Relaxed structures from a DFT study of these cases:
- an O vacancy with added H near the interface of amorphous Al2O3 on amorphous SiO2
- an O vacancy near the interface of amorphous Al2O3 on amorphous SiO2

They can include metastable forms and reference structures, such as a clean host or a free molecule. Learned potentials proposed many of the starting structures, and made any amorphous part.

A periodic cell (Al52HO147Si35, charge +2, net moment 1 μB), relaxed in HSE06:
235
Lattice="11 0 0 0 11 0 0 0 24.3453" pbc="T T T"
Al 2.429 8.328 0.045
Al 5.385 1.001 0.139
Al 2.564 2.925 0.154
O 2.92 6.325 0.213
Si 7.153 7.41 0.268
O 1.127 1.954 0.388
Si 8.958 5.161 0.42
O 4.23 8.668 0.379
O 4.123 2.171 0.557
Al 6.073 4.818 0.588
O 2.408 10.241 0.58
Al 0.938 0.202 0.699
Al 10.591 2.826 0.801
O 9.489 1.569 1.077
O 7.722 4.35 1.185
O 6.106 6.537 1.209
Al 9.884 7.751 1.221
O 8.12 8.282 1.288
Al 3.86 10.011 1.57
O 9.596 6.024 1.68
O 1.876 7.938 1.702
O 5.161 0.186 1.758
O 2.698 3.765 1.786
Al 2.438 6.268 1.948
O 5.509 4.112 2.098
Al 4.222 2.975 2.202
Al 8.543 1.252 2.431
O 0 3.572 2.368
O 0.695 10.852 2.458
O 10.523 8.56 2.586
O 7.523 10.845 2.732
Al 7.434 9.107 2.818
Al 1.304 9.176 2.836
Al 5.486 6.747 2.93
Al 7.179 4.087 2.991
Al 10.395 5.144 3.014
O 5.867 8.425 3.034
O 7.162 2.256 3.122
O 1.25 5.552 3.075
Al 5.978 0.862 3.246
Al 1.577 3.694 3.217
O 3.742 6.414 3.198
O 3.119 9.85 3.16
O 4.486 2.002 3.651
Al 0.391 0.892 3.823
O 9.693 1.383 3.786
O 8.847 4.224 3.765
O 1.716 2.01 3.909
O 6.453 5.595 3.966
O 8.413 8.61 4.187
O 10.049 6.327 4.274
Al 10.214 8.053 4.298
O 2.842 4.062 4.452
O 1.005 8.533 4.486
Al 3.922 10.265 4.65
O 5.626 10.835 4.706
Al 3.037 5.763 4.775
Al 3.218 2.345 4.995
Al 9.359 2.612 5.03
O 10.884 3.451 5.306
Al 9.112 5.258 5.353
O 0.356 10.907 5.368
O 3.094 0.533 5.596
O 3.559 8.815 5.62
Al 6.215 5.953 5.78
Al 7.887 8.224 5.838
O 4.405 5.752 5.853
Al 1.872 8.328 5.958
O 8.385 3.71 6.082
O 8.013 6.442 6.059
O 9.891 8.508 6.139
O 1.996 6.595 6.158
O 6.117 7.761 6.167
Al 9.797 10.46 6.187
Al 6.422 0.079 6.298
O 9.452 1.279 6.316
Al 1.679 0.154 6.534
O 7.978 10.045 6.519
O 3.503 2.965 6.719
O 10.307 5.566 6.696
O 6.56 1.679 6.754
Al 10.982 4.012 6.928
Al 4.714 8.504 6.888
O 6.083 4.611 7.044
Al 7.129 3.213 7.17
Al 4.317 4.554 7.287
O 1.678 9.539 7.347
O 5.552 9.994 7.306
O 1.2 1.48 7.584
O 1.503 4.243 7.7
Al 9.817 6.909 7.68
Al 10.396 1.471 7.795
Al 1.827 5.957 7.884
O 10.018 10.725 8.107
Al 2.472 2.817 8.271
O 10.068 3.129 8.259
Al 8.48 9.898 8.338
O 3.52 5.844 8.373
O 8.707 8.177 8.417
O 0.445 6.988 8.489
O 3.97 8.696 8.519
O 8.766 5.774 8.797
O 7.375 3.352 8.974
O 4.204 3.585 9.013
Al 2.427 9.366 9.012
Al 5.592 9.564 9.052
Al 8.982 4.092 9.333
Al 7.761 7.085 9.444
O 7.241 10.387 9.369
O 6.196 7.916 9.641
O 4.995 0.057 9.789
Al 5.812 3.639 9.84
H 10.869 10.803 9.79
O 1.777 2.616 9.935
O 2.421 10.829 9.973
Al 3.673 5.286 10.163
O 1.68 5.421 10.171
Al 0.649 6.882 10.284
O 1.878 8.201 10.29
O 5.568 5.257 10.427
O 10.89 0.381 10.569
Al 6.588 0.617 10.593
Al 1.608 1.15 10.933
O 9.791 4.105 10.874
O 8.273 1.03 11.027
O 5.946 2.373 11.09
O 7.743 6.722 11.143
O 3.965 6.833 11.138
O 10.233 7.385 11.118
Al 5.825 6.928 11.247
Al 3.994 10.766 11.199
Al 1.414 3.9 11.262
Si 9.469 0.122 11.562
Si 2.88 7.933 11.627
O 3.234 4.084 11.652
O 3.62 9.268 11.942
O 5.729 10.911 12.012
O 3.042 0.928 12.126
Si 9.017 7.088 12.135
O 0.816 2.256 12.194
O 7.592 3.961 12.219
Si 9.175 4.273 12.382
Si 6.419 2.963 12.604
O 0.829 4.867 12.611
O 1.851 7.288 12.665
O 6 7.756 12.789
O 10.036 0.568 12.99
O 9.275 5.756 12.99
O 8.548 8.285 13.1
Si 3.653 4.009 13.249
O 5.263 3.874 13.26
Si 10.726 1.988 13.417
O 9.69 3.19 13.426
O 6.804 1.696 13.529
Si 6.043 0.249 13.572
Si 1.561 5.928 13.555
Si 3.195 1.092 13.774
Si 7.056 8.409 13.813
O 3.078 2.685 13.995
O 3.026 5.307 13.981
O 6.874 10.016 14.13
O 4.609 0.498 14.259
O 2.067 0.211 14.483
O 0.633 6.391 14.755
O 0.176 1.815 14.939
O 7.058 7.716 15.258
Si 1.041 0.657 15.67
Si 10.976 6.523 16.218
O 0.194 10.419 16.195
O 9.793 5.44 16.444
O 10.369 8.007 16.436
O 1.881 1.308 16.85
Si 6.872 7.831 16.864
O 5.397 7.288 17.226
O 1.16 6.271 17.265
Si 10.685 9.34 17.294
O 7.099 9.404 17.306
O 8.158 1.162 17.624
O 7.792 6.706 17.565
O 1.752 3.745 17.673
Si 8.836 5.498 17.763
O 3.225 8.335 17.936
O 8.201 3.99 17.954
O 9.437 9.94 18.096
Si 7.962 10.567 18.103
Si 1.91 2.231 18.158
Si 1.881 5.241 18.256
O 3.432 5.7 18.284
Si 4.232 7.117 18.297
O 0.74 8.989 18.445
Si 8.016 2.501 18.603
O 3.331 2.011 18.895
O 9.749 6.041 18.991
Si 2.228 9.001 19.008
O 0.773 1.734 19.22
O 6.536 2.27 19.255
O 2.639 10.517 19.27
O 7.274 10.746 19.569
O 1.123 5.233 19.695
O 4.752 7.265 19.844
O 9.063 2.415 19.861
Si 3.344 0.782 19.951
Si 6.342 0.938 20.175
O 4.84 0.395 20.273
Si 10.68 5.719 20.274
O 2.373 8.119 20.364
Si 0.81 1.382 20.817
O 9.752 4.681 21.081
Si 3.705 7.516 21.057
O 2.389 1.21 21.214
Si 9.593 3.114 21.233
O 10.979 0.082 21.265
O 10.998 6.819 21.379
O 0.077 2.575 21.614
O 6.643 1.318 21.691
O 3.429 6.193 21.933
O 4.339 8.609 22.069
O 9.932 8.951 22.144
O 8.58 2.828 22.46
Si 10.126 10.496 22.521
Si 0.016 7.839 22.608
O 8.699 0.208 22.738
Si 7.747 1.497 22.834
O 1.522 8.304 22.955
O 2.546 4.066 23.257
Si 3.485 5.359 23.303
Si 5.079 9.135 23.362
O 5.109 10.706 23.42
O 6.506 8.38 23.546
O 5.008 4.903 23.633
O 8.005 6.205 23.913
O 10.869 10.517 23.94
O 10.468 7.308 24.045
O 6.924 1.704 24.218
O 10.067 4.201 24.212

A periodic cell (Al52HO147Si35, charge +1), relaxed in HSE06:
235
Lattice="11 0 0 0 11 0 0 0 24.3453" pbc="T T T"
Al 2.42 8.493 0.042
Al 5.396 1.034 0.109
Al 2.574 2.955 0.088
O 2.92 6.413 0.189
O 1.118 2.007 0.339
Si 7.176 7.492 0.288
Si 8.937 5.226 0.376
O 4.226 8.771 0.382
O 4.14 2.213 0.47
Al 6.048 4.899 0.564
O 2.415 10.365 0.577
Al 10.582 2.889 0.727
Al 0.909 0.273 0.753
O 9.464 1.629 0.904
O 7.701 4.404 1.123
O 6.114 6.606 1.201
Al 9.915 7.793 1.25
O 8.161 8.337 1.307
Al 3.841 10.096 1.602
O 5.15 0.266 1.74
O 2.736 3.777 1.705
O 9.546 6.069 1.659
O 1.918 8.088 1.708
Al 2.449 6.411 1.911
O 5.495 4.151 2.046
Al 4.24 2.977 2.138
Al 8.512 1.273 2.26
O 10.992 3.618 2.306
O 0.675 10.933 2.514
O 10.575 8.519 2.647
O 7.513 10.873 2.656
Al 7.151 4.136 2.942
Al 10.393 5.182 2.932
O 1.232 5.615 2.904
Al 5.508 6.809 2.94
Al 7.496 9.145 2.877
Al 1.285 9.27 2.903
O 7.155 2.303 3.036
Al 1.612 3.767 3.074
O 5.922 8.471 3.051
Al 5.992 0.899 3.244
O 3.749 6.489 3.17
O 3.128 9.939 3.191
O 9.671 1.492 3.548
O 4.463 2.069 3.628
O 8.832 4.202 3.738
O 1.704 2.112 3.816
Al 0.316 1.071 3.865
O 6.452 5.612 3.923
O 8.491 8.631 4.228
O 10.087 6.247 4.265
O 2.753 4.146 4.409
Al 10.257 7.993 4.394
O 0.994 8.684 4.576
Al 3.078 5.811 4.743
Al 3.907 10.392 4.697
O 5.613 10.971 4.734
Al 9.003 2.55 4.837
Al 3.158 2.413 4.954
Al 9.08 5.198 5.347
O 0.106 0.105 5.434
O 10.638 2.789 5.527
O 2.916 0.592 5.557
O 8.229 1.047 5.556
O 3.594 8.895 5.625
O 4.434 5.718 5.796
Al 6.224 5.956 5.789
Al 7.998 8.158 5.882
O 8.238 3.677 6.029
O 7.981 6.355 6.034
Al 1.922 8.37 5.994
Al 9.476 -0.001 6.139
O 2.011 6.613 6.059
O 6.16 7.76 6.142
O 9.905 8.024 6.204
Al 6.62 0.308 6.275
Al 1.518 0.185 6.545
O 8.127 9.859 6.619
O 3.502 3.018 6.66
O 10.31 5.301 6.66
Al 4.832 8.643 6.826
Al 10.883 3.696 6.96
O 6.269 1.756 7.123
O 6.079 4.681 7.121
Al 7.07 3.238 7.242
O 5.72 10.084 7.234
Al 4.33 4.559 7.256
O 1.664 9.568 7.359
O 1.44 4.131 7.646
Al 9.903 6.815 7.577
Al 1.789 5.846 7.714
O 1.329 1.431 7.758
O 9.871 0.12 7.913
Al 2.549 2.82 8.27
O 3.451 5.796 8.308
O 10.055 2.977 8.398
O 0.511 6.873 8.42
Al 8.658 9.876 8.361
O 4.061 8.786 8.456
O 8.977 8.187 8.577
Al 10.812 1.414 8.725
O 8.836 5.754 8.758
O 7.397 3.415 9.025
O 4.194 3.571 9.005
Al 2.501 9.407 8.995
Al 5.731 9.61 8.979
Al 9.01 4.091 9.369
Al 7.908 7.11 9.444
O 7.37 10.371 9.366
O 6.308 7.916 9.587
O 5.093 0.06 9.765
Al 5.812 3.632 9.832
O 1.79 2.647 9.943
O 2.502 10.842 10.011
Al 3.669 5.297 10.13
O 1.732 5.403 10.232
Al 0.706 6.857 10.205
O 1.92 8.206 10.247
O 10.937 0.746 10.353
O 5.56 5.251 10.405
Al 6.687 0.625 10.543
O 9.863 4.114 10.896
O 8.349 1.103 10.964
Al 1.694 1.174 10.956
O 5.972 2.373 11.09
O 7.816 6.676 11.129
O 4.009 6.865 11.065
O 10.327 7.295 11.138
H 9.516 9.826 11.077
Al 5.88 6.929 11.169
Al 4.086 10.771 11.172
Si 9.651 0.266 11.337
Al 1.471 3.918 11.312
Si 2.928 7.95 11.588
O 3.292 4.076 11.677
O 3.673 9.28 11.921
O 5.828 10.907 11.98
O 3.15 0.944 12.128
Si 9.088 7.033 12.132
O 7.648 3.952 12.207
O 0.953 2.283 12.254
Si 9.228 4.248 12.393
Si 6.473 2.956 12.586
O 0.892 4.866 12.678
O 1.953 7.303 12.677
O 6.059 7.753 12.729
O 10.177 0.54 12.834
O 9.319 5.72 13.029
O 8.613 8.238 13.089
O 5.337 3.874 13.271
Si 3.727 4.012 13.264
Si 10.794 1.949 13.382
O 9.737 3.135 13.41
Si 6.135 0.24 13.536
O 6.881 1.693 13.513
Si 1.649 5.951 13.565
Si 3.298 1.097 13.772
Si 7.112 8.392 13.763
O 3.179 2.684 14.033
O 3.106 5.314 14.003
O 6.958 10 14.097
O 4.707 0.48 14.246
O 2.169 0.224 14.498
O 0.726 6.439 14.77
O 0.182 1.741 14.917
O 7.068 7.714 15.224
Si 1.111 0.649 15.655
Si 0.036 6.546 16.212
O 0.301 10.391 16.191
O 9.861 5.453 16.444
O 10.398 8.015 16.448
O 1.897 1.349 16.846
Si 6.91 7.847 16.827
O 5.439 7.318 17.231
O 1.204 6.31 17.284
O 7.151 9.422 17.271
Si 10.733 9.351 17.29
O 7.836 6.725 17.53
O 8.196 1.192 17.6
O 1.774 3.781 17.695
Si 8.887 5.529 17.749
O 8.251 4.02 17.947
O 3.261 8.37 17.934
O 9.484 9.984 18.067
Si 8.002 10.593 18.069
Si 1.934 2.26 18.158
Si 1.918 5.277 18.272
O 3.47 5.735 18.3
Si 4.271 7.154 18.299
O 0.767 9.005 18.463
Si 8.06 2.527 18.585
O 3.363 2.046 18.884
O 9.782 6.084 18.989
Si 2.262 9.038 19.005
O 0.81 1.748 19.231
O 6.581 2.298 19.237
O 2.67 10.557 19.26
O 7.309 10.768 19.534
O 1.155 5.276 19.709
O 9.106 2.432 19.844
O 4.786 7.314 19.845
Si 3.384 0.819 19.94
O 4.882 0.428 20.248
Si 6.388 0.962 20.155
Si 10.707 5.757 20.278
O 2.407 8.17 20.364
Si 0.857 1.41 20.831
O 9.772 4.705 21.06
Si 3.734 7.559 21.057
O 2.442 1.253 21.212
Si 9.624 3.139 21.218
O 0.054 0.108 21.322
O 0.018 6.84 21.404
O 0.111 2.611 21.605
O 6.696 1.337 21.669
O 3.417 6.233 21.902
O 4.375 8.63 22.081
O 9.956 8.98 22.151
O 8.61 2.852 22.441
Si 0.045 7.876 22.623
Si 10.167 10.517 22.556
O 8.738 0.232 22.72
Si 7.787 1.517 22.829
O 1.544 8.383 22.937
O 2.53 4.135 23.228
Si 3.466 5.431 23.293
Si 5.092 9.2 23.369
O 5.115 10.77 23.359
O 4.994 4.979 23.603
O 6.528 8.476 23.581
O 8.011 6.3 23.884
O 10.872 10.51 23.997
O 10.523 7.359 24.073
O 6.949 1.71 24.203
O 10.06 4.286 24.163

A periodic cell (Al52HO147Si35, net moment 1 μB), relaxed in HSE06:
235
Lattice="11 0 0 0 11 0 0 0 24.3453" pbc="T T T"
Al 2.377 8.433 0.049
Al 5.368 1 0.128
Al 2.503 2.904 0.142
O 2.885 6.341 0.209
Si 7.118 7.418 0.298
O 1.041 1.958 0.372
Si 8.884 5.148 0.426
O 4.178 8.722 0.365
O 4.078 2.148 0.501
Al 5.989 4.823 0.602
O 2.366 10.304 0.605
Al 0.858 0.224 0.767
Al 10.508 2.798 0.865
O 9.463 1.507 1.219
O 7.638 4.35 1.153
O 6.049 6.541 1.207
Al 9.838 7.761 1.243
O 8.082 8.29 1.308
O 9.561 6.031 1.64
Al 3.825 10.035 1.611
O 5.145 0.199 1.739
O 1.856 8.005 1.691
O 2.65 3.683 1.766
Al 2.39 6.331 1.937
O 5.438 4.082 2.079
Al 4.176 2.922 2.178
O 10.922 3.534 2.413
O 0.617 10.862 2.515
Al 8.514 1.236 2.599
O 10.501 8.531 2.612
O 7.494 10.812 2.818
O 1.193 5.528 2.923
Al 5.432 6.768 2.95
Al 7.421 9.065 2.925
Al 1.253 9.191 2.875
Al 7.128 4.091 3.002
Al 10.329 5.143 2.984
O 5.807 8.447 2.999
O 7.093 2.252 3.107
Al 1.531 3.683 3.18
O 3.682 6.437 3.196
O 3.076 9.883 3.184
Al 5.933 0.848 3.273
O 4.42 1.985 3.639
O 8.76 4.378 3.673
Al 0.333 0.877 3.933
O 1.671 1.993 3.877
O 6.356 5.58 3.935
O 9.603 1.325 3.997
O 8.383 8.36 4.188
O 10.18 6.245 4.328
Al 10.193 7.981 4.341
O 2.752 4.073 4.437
O 1.003 8.53 4.492
Al 3.867 10.286 4.696
O 5.552 10.842 4.711
Al 3.026 5.756 4.788
Al 3.151 2.342 4.985
Al 9.12 5.154 5.319
Al 9.427 2.309 5.454
O 10.9 3.224 5.45
O 0.275 10.89 5.464
O 3.002 0.543 5.606
O 3.55 8.816 5.642
O 4.397 5.702 5.831
Al 6.224 5.927 5.76
O 8.382 3.596 6.049
O 8.015 6.341 6.008
Al 7.903 8.201 5.973
Al 1.851 8.335 5.974
O 1.988 6.592 6.13
O 8.013 10.061 6.103
Al 6.531 0.017 6.248
O 6.092 7.696 6.162
O 9.967 8.363 6.163
Al 9.739 10.365 6.455
Al 1.611 0.161 6.593
O 6.58 1.637 6.704
O 3.503 2.96 6.685
O 10.289 5.422 6.708
O 9.529 1.176 6.784
Al 4.737 8.509 6.894
Al 10.977 3.882 7.038
O 6.087 4.567 7.002
Al 7.12 3.166 7.168
Al 4.325 4.54 7.263
O 5.647 9.956 7.283
O 1.684 9.526 7.36
Al 9.774 6.875 7.53
O 1.26 1.437 7.734
O 1.531 4.226 7.701
Al 1.81 5.943 7.837
O 8.392 8.117 7.983
Al 10.493 1.284 8.345
Al 2.513 2.81 8.257
O 3.512 5.853 8.344
O 10.069 10.406 8.254
O 10.109 3.097 8.401
O 0.417 6.977 8.432
O 3.991 8.748 8.527
O 8.83 5.823 8.826
O 7.38 3.394 8.964
O 4.244 3.593 8.965
Al 2.425 9.386 9.011
Al 5.687 9.584 9.025
Al 8.81 9.534 9.107
Al 9.003 4.126 9.347
Al 7.831 7.164 9.445
O 7.309 10.377 9.392
O 5.027 0.101 9.72
O 6.21 7.93 9.678
Al 5.822 3.668 9.821
O 1.9 2.728 9.947
O 2.409 10.855 9.98
Al 3.681 5.334 10.133
O 10.822 0.987 10.178
O 1.699 5.464 10.173
Al 0.629 6.894 10.211
O 1.863 8.215 10.292
O 5.554 5.272 10.421
Al 6.615 0.65 10.518
Al 1.584 1.241 10.825
O 8.254 1.226 10.897
O 9.778 4.162 10.913
H 9.483 10 10.909
O 5.915 2.412 11.087
O 7.753 6.658 11.149
O 3.971 6.87 11.111
Al 3.996 10.816 11.116
Si 9.617 0.473 11.188
Al 5.843 6.938 11.21
O 10.312 7.32 11.217
Al 1.472 3.966 11.27
Si 2.899 7.974 11.608
O 3.277 4.154 11.675
O 3.648 9.316 11.88
O 5.766 10.93 11.949
O 3.067 0.981 12.072
Si 9.018 7.065 12.133
O 0.904 2.345 12.192
O 7.583 3.978 12.255
Si 9.16 4.299 12.405
Si 6.415 2.966 12.59
O 0.881 4.937 12.622
O 10.13 0.621 12.706
O 1.964 7.37 12.756
O 5.99 7.745 12.778
O 9.252 5.765 13.058
O 8.541 8.285 13.079
Si 10.755 2.002 13.32
O 5.278 3.86 13.309
Si 3.675 4.033 13.265
O 9.714 3.197 13.418
Si 6.06 0.253 13.506
O 6.832 1.692 13.5
Si 1.623 5.984 13.561
Si 3.219 1.117 13.706
Si 7.052 8.412 13.773
O 3.084 2.7 13.996
O 3.059 5.32 14.032
O 6.859 10.014 14.106
O 4.63 0.518 14.201
O 2.111 0.217 14.443
O 0.676 6.424 14.769
O 0.115 1.715 14.854
O 7.041 7.725 15.236
Si 1.054 0.637 15.596
Si 10.99 6.536 16.204
O 0.264 10.375 16.162
O 9.814 5.445 16.441
O 10.349 8.005 16.438
O 1.83 1.353 16.788
Si 6.871 7.844 16.832
O 5.404 7.304 17.244
O 1.153 6.304 17.284
Si 10.698 9.343 17.268
O 7.109 9.419 17.274
O 7.799 6.727 17.539
O 8.16 1.19 17.578
O 1.721 3.771 17.674
Si 8.845 5.526 17.746
O 8.199 4.02 17.932
O 3.221 8.339 17.934
O 9.453 9.987 18.043
Si 1.88 2.242 18.11
Si 7.97 10.592 18.051
Si 1.867 5.262 18.262
O 3.425 5.707 18.285
Si 4.229 7.124 18.303
O 0.726 8.986 18.445
Si 8.017 2.525 18.563
O 3.312 2.012 18.825
O 9.743 6.074 18.985
Si 2.216 9.002 19.001
O 0.762 1.728 19.185
O 6.533 2.29 19.202
O 2.622 10.523 19.247
O 7.28 10.768 19.516
O 1.109 5.256 19.701
O 9.064 2.435 19.818
Si 3.335 0.798 19.898
O 4.732 7.265 19.854
Si 6.339 0.953 20.119
O 4.836 0.412 20.195
Si 10.665 5.748 20.278
O 2.36 8.128 20.357
Si 0.811 1.413 20.791
O 9.716 4.704 21.056
Si 3.682 7.518 21.071
O 2.397 1.247 21.165
Si 9.583 3.134 21.199
O 10.986 0.128 21.278
O 10.979 6.83 21.399
O 6.639 1.326 21.629
O 0.084 2.629 21.554
O 3.381 6.194 21.929
O 4.328 8.614 22.064
O 9.939 8.99 22.099
O 8.569 2.825 22.409
Si 10.122 10.523 22.524
Si 0.006 7.88 22.613
O 8.688 0.228 22.712
Si 7.72 1.506 22.795
O 1.518 8.349 22.928
O 2.499 4.069 23.256
Si 3.433 5.368 23.315
Si 5.059 9.151 23.366
O 5.123 10.721 23.372
O 4.962 4.914 23.613
O 6.471 8.378 23.56
O 7.985 6.235 23.912
O 10.846 10.528 23.947
O 10.461 7.397 24.054
O 6.89 1.726 24.157
O 9.977 4.151 24.237

A periodic cell (Al52HO147Si35, charge -1), relaxed in HSE06:
235
Lattice="11 0 0 0 11 0 0 0 24.3453" pbc="T T T"
Al 5.358 1.017 0.142
Al 2.374 8.46 0.063
Al 2.495 2.922 0.161
O 2.881 6.354 0.227
Si 7.111 7.441 0.321
O 1.031 1.975 0.37
Si 8.871 5.165 0.436
O 4.176 8.735 0.378
O 4.07 2.167 0.512
Al 5.976 4.847 0.621
O 2.376 10.324 0.606
Al 0.864 0.241 0.77
Al 10.496 2.814 0.87
O 9.444 1.524 1.212
O 7.623 4.37 1.159
O 6.035 6.564 1.219
Al 9.826 7.781 1.268
O 8.072 8.307 1.332
O 9.56 6.046 1.64
Al 3.829 10.047 1.632
O 5.146 0.215 1.747
O 1.848 8.028 1.697
O 2.636 3.692 1.78
Al 2.381 6.355 1.958
O 5.424 4.101 2.09
Al 4.164 2.943 2.197
O 10.915 3.55 2.409
O 0.622 10.882 2.512
Al 8.513 1.26 2.609
O 10.494 8.561 2.625
O 7.495 10.834 2.828
O 1.178 5.542 2.919
Al 1.25 9.209 2.892
Al 7.118 4.117 3.022
Al 10.317 5.155 2.994
Al 5.421 6.795 2.971
O 5.793 8.476 2.997
Al 7.414 9.088 2.969
O 7.088 2.275 3.109
Al 1.516 3.704 3.203
O 3.671 6.462 3.21
O 3.073 9.903 3.196
Al 5.931 0.869 3.289
O 4.417 2 3.647
O 8.752 4.405 3.672
Al 0.338 0.887 3.941
O 1.665 2.016 3.893
O 6.346 5.604 3.939
O 9.617 1.365 3.989
O 8.375 8.375 4.217
O 10.178 6.268 4.323
O 2.756 4.097 4.436
Al 10.184 8.003 4.361
O 1.015 8.526 4.49
Al 3.87 10.296 4.716
O 5.552 10.858 4.715
Al 3.029 5.777 4.817
Al 3.152 2.358 5.001
Al 9.131 5.186 5.337
Al 9.437 2.357 5.447
O 10.882 3.329 5.413
O 0.288 10.901 5.452
O 3.001 0.557 5.61
O 3.551 8.817 5.64
O 4.405 5.731 5.843
Al 6.235 5.956 5.777
O 8.379 3.63 6.042
O 8.011 6.362 6.004
Al 1.846 8.347 5.985
Al 7.921 8.229 6.054
O 8.014 10.096 6.09
O 1.99 6.606 6.15
O 6.097 7.718 6.19
O 9.997 8.397 6.155
Al 6.534 0.036 6.267
Al 9.738 10.385 6.462
Al 1.609 0.17 6.606
O 6.584 1.667 6.688
O 3.516 2.986 6.68
O 10.296 5.487 6.721
O 9.549 1.217 6.759
Al 4.729 8.52 6.909
Al 10.986 3.943 7.028
O 6.094 4.584 6.993
Al 7.131 3.189 7.174
Al 4.34 4.56 7.278
O 5.614 9.984 7.275
O 1.704 9.535 7.364
Al 9.791 6.931 7.576
O 1.28 1.484 7.702
O 1.547 4.253 7.693
Al 1.826 5.965 7.87
O 8.441 8.178 7.983
O 10.143 10.433 8.2
Al 10.511 1.327 8.332
Al 2.526 2.83 8.257
O 10.106 3.156 8.363
O 3.528 5.869 8.36
O 0.443 7.003 8.474
O 3.993 8.742 8.539
O 8.868 5.889 8.864
O 7.389 3.435 8.961
O 4.264 3.603 8.954
Al 2.425 9.378 9.029
Al 5.706 9.603 9.026
Al 9.015 4.174 9.345
Al 8.926 9.731 9.305
O 7.295 10.412 9.339
Al 7.905 7.284 9.489
O 5.023 0.111 9.72
O 6.241 7.961 9.707
Al 5.834 3.673 9.832
O 1.942 2.737 9.947
O 2.4 10.852 9.981
O 10.828 1.099 10.119
Al 3.693 5.34 10.155
O 1.726 5.452 10.186
H 8.89 8.41 10.235
Al 0.651 6.874 10.258
O 1.873 8.209 10.325
O 5.549 5.269 10.433
Al 6.644 0.659 10.512
Al 1.543 1.241 10.79
O 8.24 1.296 10.935
O 9.79 4.174 10.908
Si 9.565 0.334 11.012
O 5.876 2.41 11.088
O 3.991 6.879 11.12
Al 3.998 10.825 11.112
O 7.765 6.612 11.173
Al 5.877 6.929 11.204
Al 1.489 3.944 11.288
O 10.379 7.204 11.336
Si 2.922 7.978 11.631
O 3.29 4.152 11.701
O 3.651 9.331 11.899
O 5.782 10.918 11.938
O 3.076 0.982 12.074
O 0.911 2.325 12.181
O 7.562 3.963 12.221
Si 9.029 6.981 12.178
Si 9.145 4.235 12.39
O 10.166 0.5 12.55
Si 6.41 2.944 12.581
O 0.905 4.918 12.643
O 2.011 7.358 12.793
O 5.997 7.738 12.78
O 9.231 5.674 13.109
O 8.563 8.208 13.129
Si 10.706 1.877 13.211
O 5.29 3.842 13.333
Si 3.687 4.012 13.287
O 9.674 3.083 13.355
Si 6.078 0.234 13.491
O 6.829 1.682 13.509
Si 1.646 5.967 13.574
Si 3.237 1.096 13.7
Si 7.064 8.394 13.77
O 3.099 2.676 14.017
O 3.07 5.293 14.07
O 6.886 9.999 14.098
O 4.647 0.486 14.197
O 2.146 0.191 14.46
O 0.04 1.58 14.761
O 0.69 6.414 14.782
O 7.012 7.72 15.246
Si 1.032 0.606 15.55
Si 10.991 6.531 16.204
O 0.311 10.327 16.176
O 9.821 5.436 16.46
O 10.33 7.99 16.453
O 1.74 1.402 16.741
Si 6.859 7.847 16.834
O 1.147 6.323 17.302
O 5.397 7.31 17.271
Si 10.696 9.327 17.273
O 7.102 9.422 17.279
O 7.792 6.732 17.544
O 8.152 1.199 17.577
O 1.703 3.794 17.684
Si 8.843 5.536 17.752
O 8.192 4.032 17.942
O 3.206 8.341 17.952
O 9.451 10 18.029
Si 7.966 10.598 18.042
Si 1.843 2.252 18.076
Si 1.855 5.278 18.278
O 3.415 5.714 18.314
Si 4.22 7.131 18.324
O 0.698 8.963 18.475
Si 8.012 2.533 18.56
O 3.287 1.996 18.764
O 9.731 6.092 18.998
Si 2.194 8.999 19.015
O 0.742 1.744 19.172
O 6.528 2.301 19.202
O 2.593 10.524 19.248
O 7.274 10.775 19.508
O 1.095 5.271 19.718
O 9.058 2.441 19.816
Si 3.318 0.809 19.864
O 4.724 7.279 19.873
Si 6.33 0.958 20.109
O 4.821 0.428 20.165
Si 10.649 5.762 20.291
O 2.351 8.137 20.377
Si 0.805 1.439 20.776
O 2.395 1.281 21.134
O 9.693 4.716 21.058
Si 3.675 7.532 21.091
Si 9.572 3.145 21.196
O 10.985 0.154 21.273
O 10.965 6.832 21.425
O 0.079 2.653 21.543
O 6.629 1.316 21.623
O 3.373 6.208 21.946
O 4.326 8.629 22.078
O 9.952 9.012 22.088
O 8.555 2.828 22.4
Si 10.127 10.544 22.521
Si 0.001 7.898 22.628
O 8.685 0.236 22.709
Si 7.708 1.508 22.791
O 1.518 8.357 22.939
O 2.494 4.084 23.269
Si 3.426 5.383 23.335
Si 5.056 9.168 23.381
O 5.112 10.739 23.38
O 4.958 4.931 23.622
O 6.471 8.402 23.576
O 7.976 6.261 23.925
O 10.858 10.554 23.937
O 6.878 1.736 24.148
O 10.445 7.442 24.069
O 9.955 4.164 24.234
